Relaxed point defects in Ag2CdSnSe3S (P1)

Each is one defect in a periodic cell, named by the atoms that it adds and removes. Nearby atoms may have rearranged, and its site needn't be the most stable one. Unless it was free, the lattice is the bulk crystal's, which may come from another functional.

One S vacancy (Ag12Cd6S5Se18Sn6, charge +2), relaxed in r2SCAN+rVV10:
47
Lattice="2.9972 -9.2002 -5.7672 -3.0236 9.2084 -5.7941 11.8831 -0.0527 0.0284" pbc="T T T"
Se 4.535 1.265 -10.395
Se 10.519 1.502 -10.23
Se 7.428 -1.918 -9.928
Se 1.586 -1.833 -9.767
Cd 8.785 0.074 -8.806
Ag 5.463 3.026 -8.691
Cd 2.883 0.163 -8.644
Ag 11.396 -3.182 -8.402
Ag 5.386 -3.084 -8.395
Ag -0.534 3.129 -8.385
S 10.385 -1.253 -7.282
Se 7.296 1.662 -7.285
S 4.457 4.81 -7.288
Se 1.503 -4.488 -7.191
Se 7.358 -4.45 -7.167
Se 1.364 1.705 -7.183
S 4.445 -1.216 -7.129
S -1.542 4.938 -7.121
Ag 9.417 -3.127 -5.99
Ag 3.334 3.036 -5.979
Ag 3.603 -3.238 -5.94
Sn 0.025 0.005 -5.85
Ag 9.321 2.884 -5.938
Sn 6.009 0.055 -5.768
Sn 5.961 6.002 -5.767
Sn 12.009 -6.149 -5.748
Sn 0.03 6.185 -5.73
Ag 8.729 8.508 -5.36
Sn 6.676 -5.636 -5.059
Se 1.424 -1.791 -4.725
Se 7.456 -1.622 -4.511
Se 7.502 4.441 -4.48
Se 1.527 4.523 -4.478
Se 10.437 -4.809 -4.25
Se 4.463 1.434 -4.257
Se 10.286 1.132 -4.228
Se 4.495 -4.821 -4.094
Cd -0.524 3.339 -3.389
Ag 3.105 -0.576 -3.322
Cd 11.822 -3.007 -2.881
Cd 5.831 -2.848 -2.812
Cd 5.896 3.143 -2.839
Ag 8.327 -0.072 -2.651
Se 10.214 -1.518 -1.439
S 7.447 1.78 -1.346
Se 4.399 -1.298 -1.248
Ag 6.676 -0.22 -0.116

One S vacancy (Ag12Cd6S5Se18Sn6, charge -2), loosely relaxed in r2SCAN+rVV10:
47
Lattice="2.9972 -9.2002 -5.7672 -3.0236 9.2084 -5.7941 11.8831 -0.0527 0.0284" pbc="T T T"
Se 1.43 -1.376 -10.251
Se 10.496 1.489 -10.286
Se 4.616 1.529 -10.081
Se 7.358 -1.732 -10.017
Cd 8.945 -0.05 -8.749
Cd 3.076 -0.008 -8.664
Ag 11.958 -3.117 -8.611
Ag -0.287 3.131 -8.517
Ag 5.719 -3.231 -8.41
Ag 5.686 3.156 -8.39
Se 1.649 -4.861 -7.439
S 10.481 -1.528 -7.297
Se 1.413 1.521 -7.231
Se 7.397 1.481 -7.206
S -1.504 4.848 -7.19
S 4.502 -1.45 -7.111
S 4.409 4.808 -7.126
Se 7.229 -4.803 -6.961
Ag 3.189 -3.299 -5.929
Ag 9.096 -3.148 -5.923
Ag 9.038 3.142 -5.872
Sn 11.98 -6.15 -5.812
Sn 11.848 -0.123 -5.84
Ag 3.053 3.142 -5.767
Sn -0.045 6.215 -5.77
Sn 5.669 -6.555 -5.65
Sn 5.936 -0.033 -5.732
Sn 5.946 6.131 -5.739
Se 1.537 -1.592 -4.556
Se 10.291 1.309 -4.461
Se 7.488 -1.559 -4.387
Se 10.46 -4.759 -4.282
Se 4.368 1.365 -4.25
Se 7.363 4.534 -4.314
Se 1.265 4.554 -4.324
Se 4.5 -4.699 -4.147
Cd 11.872 -2.994 -2.873
Cd 5.892 -2.968 -2.822
Cd 0.324 2.296 -2.802
Cd 5.802 3.049 -2.759
Ag 8.825 -0.065 -2.666
Ag 2.288 0.324 -2.744
Se 4.246 -1.347 -1.508
S 7.498 1.649 -1.393
Se 10.517 -1.447 -1.204
Ag 0.673 0.666 -0.525
Ag 6.138 -0.07 -0.101

One S vacancy (Ag12Cd6S5Se18Sn6, charge +1, atomic moments summing to 0.7 μB), loosely relaxed in r2SCAN+rVV10:
47
Lattice="2.9972 -9.2002 -5.7672 -3.0236 9.2084 -5.7941 11.8831 -0.0527 0.0284" pbc="T T T"
Ag 11.731 -0.693 -11.111
Se 4.537 1.34 -10.437
Se 10.507 1.494 -10.219
Se 7.39 -1.882 -9.969
Se 1.592 -1.811 -9.743
Cd 8.795 0.027 -8.808
Cd 2.927 0.251 -8.738
Ag 5.562 2.933 -8.558
Ag 11.379 -3.194 -8.393
Ag 5.352 -3.081 -8.394
Ag -0.504 3.151 -8.38
Se 7.303 -4.476 -7.28
S 4.467 4.811 -7.27
Se 1.505 -4.487 -7.214
S 10.367 -1.289 -7.236
S 4.425 -1.182 -7.167
Se 7.395 1.605 -7.208
Se 1.36 1.687 -7.188
S -1.571 4.935 -7.103
Ag 3.628 -3.209 -5.977
Ag 9.326 -3.207 -6.028
Ag 3.339 3.035 -5.982
Ag 9.393 2.864 -5.876
Sn 12.03 -6.149 -5.773
Sn 0.02 0.002 -5.843
Sn 6.016 0.008 -5.771
Sn 5.945 6.01 -5.754
Sn 0.006 6.215 -5.745
Sn 6.884 -5.393 -4.889
Se 1.431 -1.791 -4.736
Se 7.406 -1.684 -4.472
Se 7.507 4.438 -4.494
Se 1.492 4.534 -4.505
Se 10.45 -4.842 -4.258
Se 4.476 1.413 -4.271
Se 4.436 -4.835 -4.162
Se 10.317 1.097 -4.163
Cd -0.577 3.375 -3.444
Ag 3.097 -0.589 -3.317
Cd 11.819 -3.029 -2.908
Cd 5.872 3.157 -2.865
Cd 5.714 -2.941 -2.8
Ag 8.297 -0.127 -2.621
Se 10.23 -1.526 -1.441
S 7.48 1.812 -1.402
Se 4.397 -1.281 -1.245
Ag 6.649 -0.113 -0.095

One S vacancy (Ag12Cd6S5Se18Sn6, charge -1, atomic moments summing to 0.7 μB), relaxed in r2SCAN+rVV10:
47
Lattice="2.9972 -9.2002 -5.7672 -3.0236 9.2084 -5.7941 11.8831 -0.0527 0.0284" pbc="T T T"
Se 1.414 -1.418 -10.275
Se 10.479 1.473 -10.287
Se 4.556 1.506 -10.124
Se 7.355 -1.711 -10.046
Cd 8.946 -0.071 -8.725
Cd 3.02 -0.031 -8.674
Ag 11.909 -3.111 -8.597
Ag -0.285 3.109 -8.528
Ag 5.726 -3.184 -8.438
Ag 5.698 3.126 -8.446
Se 1.629 -4.792 -7.377
S 10.512 -1.492 -7.251
Se 1.424 1.536 -7.224
Se 7.368 1.471 -7.205
S -1.5 4.796 -7.187
S 4.426 4.789 -7.154
S 4.477 -1.449 -7.126
Se 7.278 -4.758 -7.023
Ag 3.635 -8.52 -6.19
Ag 9.129 -3.115 -5.897
Ag 9.066 3.052 -5.874
Sn 5.757 -6.529 -5.801
Sn 11.964 -6.165 -5.815
Ag 3.119 -3.185 -5.846
Sn 0 -0.036 -5.824
Ag 3.097 3.123 -5.788
Sn -0.046 6.165 -5.771
Sn 5.904 -0.047 -5.729
Sn 5.925 6.122 -5.75
Se 7.462 -1.574 -4.403
Se 1.56 -1.465 -4.394
Se 10.356 1.333 -4.358
Se 7.392 4.546 -4.369
Se 4.481 -4.801 -4.268
Se 10.461 -4.766 -4.288
Se 1.314 4.542 -4.329
Se 4.368 1.37 -4.228
Cd 5.88 -3.067 -2.904
Cd 11.885 -3.039 -2.866
Cd 5.851 3.064 -2.813
Ag 8.776 -0.069 -2.685
Cd 0.301 2.436 -2.706
Ag 2.363 0.415 -2.56
Se 4.264 -1.441 -1.535
S 7.488 1.65 -1.406
Se 10.459 -1.494 -1.26
Ag 6.103 -0.067 -0.141

One Se vacancy (Ag12Cd6S6Se17Sn6, charge +2), loosely relaxed in r2SCAN+rVV10:
47
Lattice="2.9972 -9.2002 -5.7672 -3.0236 9.2084 -5.7941 11.8831 -0.0527 0.0284" pbc="T T T"
Se 4.33 1.403 -10.267
Se 10.469 1.471 -10.234
Se 1.478 -1.834 -10.067
Se 7.522 -1.735 -9.884
Ag 5.435 -2.879 -8.851
Ag 0.183 3.193 -8.902
Cd 3 -0.234 -8.602
Cd 8.847 0.184 -8.625
Ag 5.298 2.957 -8.472
Ag 11.478 -3.004 -8.389
S -1.301 4.673 -7.435
Se 1.531 1.552 -7.259
Se 13.182 -4.59 -7.18
S 10.441 -1.186 -7.177
Se 7.225 1.646 -7.181
S 4.546 -1.506 -7.073
S 4.429 4.798 -7.098
Ag 9.225 3.053 -6.04
Ag 2.793 -2.849 -5.905
Ag 3.394 2.883 -5.894
Sn 0.008 6.003 -5.845
Sn 5.955 6.142 -5.764
Ag 3.273 8.986 -5.826
Sn 11.911 -6.196 -5.691
Sn 6.013 -0.074 -5.748
Sn -0.003 0.179 -5.748
Ag 9.735 -2.917 -5.604
Sn 5.196 -6.696 -5.125
Se 4.608 -4.323 -4.621
Se 7.597 -1.625 -4.503
Se 1.535 4.434 -4.508
Se 7.599 4.654 -4.503
Se 1.368 -1.415 -4.309
Se 10.265 1.432 -4.265
Se 10.272 -4.927 -4.189
Se 4.481 1.257 -4.168
Cd 6.393 2.761 -3.283
Cd 11.818 -3.217 -2.866
Cd -0.148 3.186 -2.932
Cd 6.06 -2.97 -2.835
Ag 8.573 0.001 -2.686
Ag 2.69 -0.026 -2.557
S 1.384 1.723 -1.455
Se 4.43 -1.526 -1.364
Se 10.354 -1.538 -1.449
S 7.373 1.648 -1.268
Ag 0.359 -0.179 -0.136

One Se vacancy (Ag12Cd6S6Se17Sn6, charge -2), loosely relaxed in r2SCAN+rVV10:
47
Lattice="2.9972 -9.2002 -5.7672 -3.0236 9.2084 -5.7941 11.8831 -0.0527 0.0284" pbc="T T T"
Se 10.481 1.488 -10.254
Se 4.297 1.635 -10.326
Se 7.416 -1.615 -10.135
Se 1.447 -1.648 -9.986
Cd 8.979 -0.049 -8.66
Cd 2.975 0.101 -8.651
Ag 5.474 3.147 -8.567
Ag 5.725 -2.999 -8.494
Ag 11.691 -3.171 -8.346
Ag -0.535 2.988 -8.329
S 4.305 4.951 -7.351
Se 7.329 1.597 -7.342
S 4.47 -1.337 -7.175
Se 1.376 1.604 -7.207
Se 7.319 -4.593 -7.112
S 10.473 -1.373 -7.134
S -1.478 4.881 -7.119
Se 1.652 -4.555 -7.039
Ag 3.238 3.112 -6.003
Ag 9.151 -3.071 -5.875
Sn 5.946 0.032 -5.857
Ag 9.042 3.065 -5.926
Sn 5.884 6.152 -5.904
Ag 9.217 -9.019 -5.841
Sn 11.941 -6.135 -5.735
Sn 5.603 -6.003 -5.709
Sn 0.01 6.166 -5.675
Sn 0.219 -0.152 -5.554
Ag 3.628 -4.248 -4.935
Se 2.208 -2.076 -4.537
Se 7.312 -1.584 -4.417
Se 10.274 1.416 -4.365
Se 1.503 4.569 -4.389
Se 7.375 4.632 -4.447
Se 4.428 1.42 -4.331
Se 10.445 -4.741 -4.213
Cd 5.386 -3.045 -3.186
Cd 12.122 -3.001 -3.041
Cd -0.113 2.997 -2.95
Cd 5.816 3.142 -2.895
Ag 2.723 -0.207 -2.84
Ag 8.652 -0.012 -2.808
S 1.59 1.627 -1.618
Se 10.42 -1.548 -1.54
S 7.513 1.786 -1.462
Se 4.46 -1.466 -1.256
Ag 0.396 -0.063 -0.236

One Se vacancy (Ag12Cd6S6Se17Sn6, charge +1, atomic moments summing to 0.7 μB), loosely relaxed in r2SCAN+rVV10:
47
Lattice="2.9972 -9.2002 -5.7672 -3.0236 9.2084 -5.7941 11.8831 -0.0527 0.0284" pbc="T T T"
Se 4.462 1.407 -10.279
Se 10.453 1.514 -10.239
Se 1.507 -1.722 -10.062
Se 7.521 -1.771 -9.864
Ag 5.402 -2.873 -8.82
Ag 0.035 3.299 -8.785
Cd 8.861 0.168 -8.662
Cd 3.129 -0.155 -8.609
Ag 5.293 2.988 -8.465
Ag 11.539 -2.947 -8.419
S -1.406 4.761 -7.352
Se 1.504 1.558 -7.273
Se 13.174 -4.601 -7.213
S 10.441 -1.183 -7.176
Se 7.238 1.627 -7.21
S 4.42 4.809 -7.095
S 4.518 -1.521 -7.025
Ag 9.174 3.038 -6.015
Ag 3.345 2.891 -5.921
Ag 2.839 -2.984 -5.835
Sn 6.029 -0.087 -5.765
Sn -0.015 6.061 -5.826
Sn 5.949 6.137 -5.762
Ag 3.253 8.986 -5.772
Sn 11.892 -6.183 -5.711
Sn 0.022 0.168 -5.749
Ag 9.694 -2.88 -5.586
Sn 5.054 -7.002 -4.988
Se 4.647 -4.474 -4.649
Se 7.574 -1.628 -4.466
Se 1.499 4.466 -4.518
Se 7.592 4.669 -4.482
Se 1.404 -1.435 -4.34
Se 10.277 1.426 -4.28
Se 10.272 -4.901 -4.197
Se 4.5 1.277 -4.215
Cd 6.403 2.752 -3.281
Cd 11.796 -3.153 -2.902
Cd 5.984 -3.081 -2.906
Cd -0.118 3.145 -2.912
Ag 8.591 0.014 -2.696
Ag 2.781 -0.045 -2.592
S 1.51 1.764 -1.575
Se 4.471 -1.561 -1.382
Se 10.349 -1.51 -1.422
S 7.368 1.636 -1.273
Ag 0.376 -0.093 -0.212

One Ag vacancy (Ag11Cd6S6Se18Sn6, charge -1), relaxed in r2SCAN+rVV10:
47
Lattice="2.9972 -9.2002 -5.7672 -3.0236 9.2084 -5.7941 11.8831 -0.0527 0.0284" pbc="T T T"
Se 10.433 1.435 -10.252
Se 4.471 1.508 -10.259
Se 1.467 -1.695 -10.077
Se 7.39 -1.681 -10.054
Cd 2.934 0.027 -8.7
Cd 8.865 0.015 -8.661
Ag 5.631 -3.088 -8.524
Ag 11.591 -3.128 -8.49
Ag -0.336 3.094 -8.537
Ag 5.556 3.053 -8.468
Se 7.401 -4.553 -7.179
Se 13.348 -4.621 -7.163
S 4.483 -1.363 -7.18
S 10.472 -1.341 -7.168
Se 1.424 1.603 -7.202
S -1.49 4.822 -7.194
Se 7.316 1.542 -7.149
S 4.422 4.786 -7.129
Ag 9.314 -3.161 -5.903
Ag 9.212 2.987 -5.893
Sn 11.92 -6.194 -5.752
Sn 5.947 -6.149 -5.804
Ag 3.103 -2.955 -5.766
Ag 3.403 2.873 -5.824
Sn 5.94 6.124 -5.76
Sn 0.042 6.164 -5.826
Sn 0.067 0.015 -5.732
Sn 5.928 -0.045 -5.702
Se 7.497 -1.634 -4.459
Se 1.521 4.544 -4.516
Se 7.402 4.505 -4.441
Se 4.457 -4.738 -4.281
Se 10.437 -4.816 -4.195
Se 1.617 -1.32 -4.246
Se 10.376 1.34 -4.225
Se 4.352 1.148 -4.107
Cd 5.788 3.021 -2.963
Cd 5.9 -3.014 -2.851
Cd 11.941 -3.032 -2.941
Cd 0.052 3.053 -2.872
Ag 8.583 -0.048 -2.686
Se 4.23 -1.419 -1.587
S 1.745 1.646 -1.588
Se 10.376 -1.528 -1.39
S 7.418 1.715 -1.401
Ag 6.146 -0.158 -0.253
Ag 0.438 0.052 -0.218

One Cd vacancy (Ag12Cd5S6Se18Sn6, charge -2), loosely relaxed in r2SCAN+rVV10:
47
Lattice="2.9972 -9.2002 -5.7672 -3.0236 9.2084 -5.7941 11.8831 -0.0527 0.0284" pbc="T T T"
Se 10.407 1.446 -10.296
Se 4.459 1.496 -10.2
Se 1.388 -1.638 -10.149
Se 7.406 -1.743 -10.009
Cd 2.896 -0.028 -8.691
Cd 8.888 0.025 -8.698
Ag 5.6 -3.222 -8.605
Ag -0.321 3.027 -8.536
Ag 5.644 3.079 -8.473
Ag 11.753 -3.119 -8.31
Se 13.442 -4.881 -7.437
Se 7.413 -4.58 -7.164
S 4.51 -1.404 -7.215
S 10.448 -1.347 -7.172
Se 1.436 1.551 -7.173
S -1.491 4.768 -7.181
Se 7.377 1.553 -7.142
S 4.424 4.743 -7.103
Ag 3.122 -3.23 -6.062
Ag 9.245 -3.112 -5.88
Sn 5.948 -6.2 -5.813
Sn 11.981 -6.11 -5.837
Sn 5.899 -0.019 -5.764
Ag 9.306 2.87 -5.755
Sn 5.964 6.102 -5.754
Sn -0.024 0.045 -5.69
Ag 2.989 3.25 -5.661
Sn 0.004 6.047 -5.702
Se 1.565 -1.58 -4.48
Se 7.452 -1.559 -4.433
Se 7.486 4.569 -4.409
Se 4.468 -4.757 -4.286
Se 4.361 1.359 -4.264
Se 10.434 -4.805 -4.245
Se 1.106 4.391 -4.19
Se 10.686 1.487 -4.049
Cd 5.936 -3.083 -2.883
Cd 11.914 -3.081 -2.873
Ag 8.727 0.149 -2.909
Cd 5.904 3.048 -2.927
Ag 2.541 0.002 -2.59
S 1.45 1.965 -1.585
Se 4.373 -1.548 -1.394
Se 10.317 -1.521 -1.44
S 7.454 1.679 -1.395
Ag 0.464 0.055 -0.367
Ag 6.218 -0.066 -0.094

One Cd vacancy (Ag12Cd5S6Se18Sn6, charge -1, atomic moments summing to 0.7 μB), loosely relaxed in r2SCAN+rVV10:
47
Lattice="2.9972 -9.2002 -5.7672 -3.0236 9.2084 -5.7941 11.8831 -0.0527 0.0284" pbc="T T T"
Se 10.426 1.452 -10.262
Se 1.408 -1.644 -10.151
Se 4.442 1.514 -10.209
Se 7.381 -1.733 -10.023
Cd 2.922 -0.044 -8.695
Cd 8.888 -0.003 -8.695
Ag 5.579 -3.218 -8.636
Ag -0.279 3.034 -8.509
Ag 5.652 3.069 -8.489
Ag 11.734 -3.102 -8.377
Se 1.575 -4.754 -7.449
Se 7.387 -4.586 -7.183
S 4.526 -1.421 -7.209
S 10.443 -1.38 -7.16
Se 1.452 1.538 -7.175
S -1.498 4.753 -7.185
Se 7.388 1.552 -7.148
S 4.429 4.724 -7.105
Ag 3.07 -3.16 -6
Ag 9.185 -3.122 -5.859
Sn 5.919 -6.19 -5.825
Sn 12.001 -6.137 -5.842
Sn 5.917 -0.019 -5.767
Sn 5.951 6.103 -5.753
Sn 11.843 -0.001 -5.679
Ag 9.271 2.894 -5.731
Ag 3.008 3.22 -5.677
Sn 0.002 6.047 -5.735
Se 1.548 -1.546 -4.449
Se 7.463 -1.544 -4.417
Se 7.47 4.564 -4.408
Se 10.448 -4.815 -4.277
Se 4.444 -4.741 -4.301
Se 4.363 1.354 -4.261
Se 1.116 4.38 -4.209
Se 10.684 1.498 -4.06
Cd 5.954 -3.1 -2.905
Cd 11.906 -3.104 -2.882
Ag 8.775 0.128 -2.884
Cd 5.903 3.04 -2.916
Ag 2.615 0.007 -2.571
S 1.433 1.928 -1.597
Se 4.405 -1.562 -1.394
Se 10.336 -1.533 -1.426
S 7.479 1.668 -1.408
Ag 0.407 0.088 -0.301
Ag 6.204 -0.023 -0.09

One Sn vacancy (Ag12Cd6S6Se18Sn5, charge -4), relaxed in r2SCAN+rVV10:
47
Lattice="2.9972 -9.2002 -5.7672 -3.0236 9.2084 -5.7941 11.8831 -0.0527 0.0284" pbc="T T T"
Se 4.282 1.64 -10.406
Se 10.448 1.506 -10.211
Se 7.369 -1.682 -10.088
Se 1.487 -1.668 -10.009
Cd 3.187 0.085 -8.76
Cd 8.849 0.035 -8.723
Ag -0.163 3.374 -8.69
Ag 5.469 2.952 -8.6
Ag 11.568 -3.113 -8.506
Ag 5.893 -3.185 -8.328
Se 1.406 1.567 -7.305
Se 13.335 -4.609 -7.197
S 10.424 -1.326 -7.187
Se 7.308 1.552 -7.19
S -1.496 4.793 -7.162
S 4.438 4.782 -7.219
S 4.508 -1.402 -7.131
Se 7.255 -4.754 -6.841
Ag 9.134 -3.176 -6.182
Ag 3.207 3.001 -5.877
Ag 9.126 2.996 -5.858
Ag 3.474 -3.315 -5.791
Sn 0.069 0.032 -5.799
Sn 5.89 6.058 -5.767
Sn 0.002 6.153 -5.758
Ag 9.123 -9.019 -5.653
Sn 11.931 -6.16 -5.748
Sn 5.94 -0.033 -5.703
Se 1.556 -1.638 -4.548
Se 4.752 -5.005 -4.404
Se 7.443 -1.618 -4.397
Se 7.35 4.465 -4.401
Se 1.486 4.606 -4.387
Se 10.375 -4.785 -4.263
Se 10.369 1.318 -4.272
Se 4.406 1.322 -4.191
Cd 5.681 -3.149 -2.994
Cd 11.888 -3.106 -2.917
Cd 0.071 2.933 -2.812
Ag 8.639 -0.083 -2.684
Ag 2.378 -0.021 -2.671
Cd 5.688 3.186 -2.701
Se 4.378 -1.472 -1.413
S 7.496 1.71 -1.425
Se 10.399 -1.573 -1.339
S 1.66 1.85 -1.334
Ag 0.496 0.001 -0.288

One Sn vacancy (Ag12Cd6S6Se18Sn5, charge -3, atomic moments summing to 0.7 μB), loosely relaxed in r2SCAN+rVV10:
47
Lattice="2.9972 -9.2002 -5.7672 -3.0236 9.2084 -5.7941 11.8831 -0.0527 0.0284" pbc="T T T"
Se 4.192 1.73 -10.417
Se 10.442 1.472 -10.23
Se 7.338 -1.639 -10.114
Se 1.49 -1.668 -10.035
Cd 3.133 0.094 -8.772
Cd 8.861 0.013 -8.706
Ag 5.507 2.895 -8.613
Ag -0.179 3.22 -8.621
Ag 11.61 -3.121 -8.495
Ag 5.93 -3.168 -8.336
Se 13.359 -4.634 -7.186
S 4.524 -1.38 -7.175
S 10.438 -1.357 -7.185
Se 1.437 1.547 -7.244
Se 7.328 1.553 -7.181
S 4.481 4.74 -7.218
S -1.457 4.794 -7.196
Se 7.229 -4.753 -6.831
Ag 9.085 -3.155 -6.162
Ag 9.127 3.047 -5.86
Ag 9.013 -9.03 -5.785
Ag 3.473 -3.284 -5.827
Sn 0.063 -0.002 -5.786
Ag 3.22 3.028 -5.829
Sn 0.019 6.137 -5.751
Sn 5.887 6.094 -5.774
Sn 11.932 -6.155 -5.729
Sn 5.929 -0.02 -5.706
Se 1.584 -1.641 -4.524
Se 4.695 -5.015 -4.369
Se 7.455 -1.593 -4.402
Se 7.339 4.506 -4.394
Se 1.497 4.605 -4.367
Se 10.373 -4.776 -4.261
Se 10.358 1.319 -4.292
Se 4.404 1.321 -4.176
Cd 5.805 -3.187 -2.981
Cd 11.883 -3.104 -2.912
Cd 0.077 2.903 -2.828
Ag 8.618 -0.038 -2.674
Cd 5.673 3.21 -2.714
Ag 2.416 -0.013 -2.645
Se 4.395 -1.51 -1.452
Se 10.388 -1.553 -1.359
S 7.456 1.733 -1.397
S 1.663 1.852 -1.322
Ag 0.486 0.002 -0.302

One interstitial S atom (Ag12Cd6S7Se18Sn6, charge -2), loosely relaxed in r2SCAN+rVV10:
49
Lattice="2.9972 -9.2002 -5.7672 -3.0236 9.2084 -5.7941 11.8831 -0.0527 0.0284" pbc="T T T"
Se 4.489 1.622 -10.423
Se 10.403 1.422 -10.278
Se 7.495 -1.697 -10.006
Se 1.567 -1.811 -9.868
Cd 3.007 0.205 -8.845
Ag 5.83 -3.029 -8.576
Cd 8.861 0.084 -8.617
Ag -0.72 3.085 -8.46
Ag 11.352 -3.06 -8.409
Ag 5.35 2.934 -8.384
Se 1.36 1.679 -7.357
S 4.532 -1.083 -7.316
Se 7.743 -4.566 -7.196
S 4.501 4.942 -7.224
S -1.598 4.964 -7.186
Se 12.987 -4.662 -7.105
S 10.39 -1.252 -7.054
Se 7.408 1.701 -7.14
S 4.411 -4.277 -6.969
Ag 3.307 3.02 -6.083
Sn 5.872 -5.92 -5.913
Ag 9.475 2.898 -5.899
Ag 9.535 -3.227 -5.828
Sn 0.166 0.066 -5.791
Sn 5.935 0.093 -5.83
Sn 0.031 6.139 -5.798
Sn 6.022 6.121 -5.765
Ag -2.571 8.952 -5.812
Ag 3.195 9.081 -5.825
Sn 11.746 -6.303 -5.721
Ag 2.962 -3.653 -5.1
Se 1.536 4.511 -4.655
Se 7.43 -1.608 -4.621
Se 7.584 4.542 -4.537
Se 1.568 -1.631 -4.431
Se 4.452 1.473 -4.293
Se 10.33 -4.96 -4.054
Se 10.604 1.385 -4.142
Se 4.697 -5.16 -3.666
Cd 5.886 -2.956 -2.985
Cd 11.73 -3.029 -2.957
Ag 8.684 -0.067 -2.984
Cd 6.087 3.048 -2.939
Ag 2.714 0.029 -2.823
Cd 0.11 3.25 -2.686
S 7.467 1.485 -1.457
Se 4.401 -1.445 -1.431
Se 10.357 -1.429 -1.389
S 1.529 1.526 -1.321

One interstitial S atom (Ag12Cd6S7Se18Sn6, charge -1, atomic moments summing to 0.7 μB), relaxed in r2SCAN+rVV10:
49
Lattice="2.9972 -9.2002 -5.7672 -3.0236 9.2084 -5.7941 11.8831 -0.0527 0.0284" pbc="T T T"
Se 4.456 1.65 -10.398
Se 10.419 1.407 -10.273
Se 7.473 -1.679 -10.016
Se 1.58 -1.811 -9.86
Cd 2.998 0.2 -8.813
Ag 5.932 -3.123 -8.564
Cd 8.856 0.095 -8.612
Ag 11.38 -3.058 -8.427
Ag -0.717 3.029 -8.409
Ag 5.386 2.968 -8.397
S 4.636 -1.097 -7.399
Se 1.352 1.63 -7.298
Se 7.714 -4.578 -7.178
S -1.555 4.949 -7.151
S 4.476 4.937 -7.23
Se 13.03 -4.68 -7.144
S 10.397 -1.267 -7.08
Se 7.416 1.722 -7.146
S 4.437 -4.223 -7.02
Ag 3.343 2.98 -6.118
Sn 5.842 -5.934 -5.882
Ag 9.457 2.901 -5.884
Ag 9.517 -3.204 -5.817
Sn 0.124 0.034 -5.76
Sn 5.976 0.076 -5.844
Sn 5.996 6.108 -5.765
Sn 0.06 6.156 -5.779
Ag -2.563 8.921 -5.831
Ag 3.154 9.106 -5.824
Sn 11.787 -6.297 -5.708
Ag 2.863 -3.684 -5.235
Se 1.603 4.525 -4.66
Se 7.46 -1.6 -4.595
Se 7.556 4.541 -4.521
Se 1.585 -1.595 -4.413
Se 4.448 1.425 -4.313
Se 10.364 -4.927 -4.075
Se 10.569 1.365 -4.133
Se 4.581 -5.078 -3.739
Cd 5.883 -2.947 -2.997
Cd 6.047 3.03 -2.964
Cd 11.779 -3.032 -2.914
Ag 8.641 -0.048 -2.902
Ag 2.699 0.079 -2.765
Cd 0.122 3.242 -2.767
Se 4.399 -1.434 -1.441
Se 10.345 -1.449 -1.375
S 7.438 1.534 -1.419
S 1.467 1.566 -1.296

One interstitial Se atom (Ag12Cd6S6Se19Sn6, charge -2), loosely relaxed in r2SCAN+rVV10:
49
Lattice="2.9972 -9.2002 -5.7672 -3.0236 9.2084 -5.7941 11.8831 -0.0527 0.0284" pbc="T T T"
Se 7.35 -1.626 -10.164
Se 4.587 1.54 -10.056
Se 10.399 1.537 -10.13
Se 1.589 -1.644 -9.919
Cd 8.814 -0.025 -8.716
Ag 11.684 -3.209 -8.563
Ag 5.942 -3.152 -8.477
Cd 3.225 -0.049 -8.515
Ag 5.533 3.289 -8.451
Ag -0.368 3.2 -8.399
S 10.515 -1.353 -7.39
Se 1.531 -4.661 -7.263
Se 7.263 1.548 -7.323
Se 1.481 1.597 -7.25
S -1.514 5.034 -7.175
S 4.657 -1.47 -7.038
S 4.358 4.848 -7.032
Se 7.426 -4.465 -6.796
Ag 9.069 3.119 -6.188
Ag 3.591 -3.493 -6.056
Ag 9.433 -3.025 -5.909
Sn 0.02 0.026 -5.893
Ag 3.22 2.953 -5.751
Sn 0.056 6.236 -5.751
Ag 3.394 -9.098 -5.734
Sn 11.943 -6.138 -5.705
Sn 6.094 -0.025 -5.693
Sn 5.95 6.131 -5.734
Sn 5.169 -7.038 -5.083
Se 1.477 -1.842 -4.961
Se 10.119 1.295 -4.623
Se 7.399 4.47 -4.476
Se 7.627 -1.575 -4.366
Se 1.451 4.598 -4.415
Se 10.462 -4.728 -4.178
Se 4.627 1.391 -4.185
Se 4.508 -4.693 -4.006
Ag 2.914 -0.436 -3.342
Cd -0.248 2.934 -3.183
Cd 11.946 -2.866 -2.96
Cd 5.976 -2.929 -2.835
Ag 8.794 0.006 -2.621
Cd 5.809 3.339 -2.647
S 1.068 0.981 -2.255
Se 2.667 2.768 -1.793
S 7.554 1.802 -1.471
Se 4.393 -1.335 -1.408
Se 10.452 -1.481 -1.27
Ag 6.177 0.192 -0.144
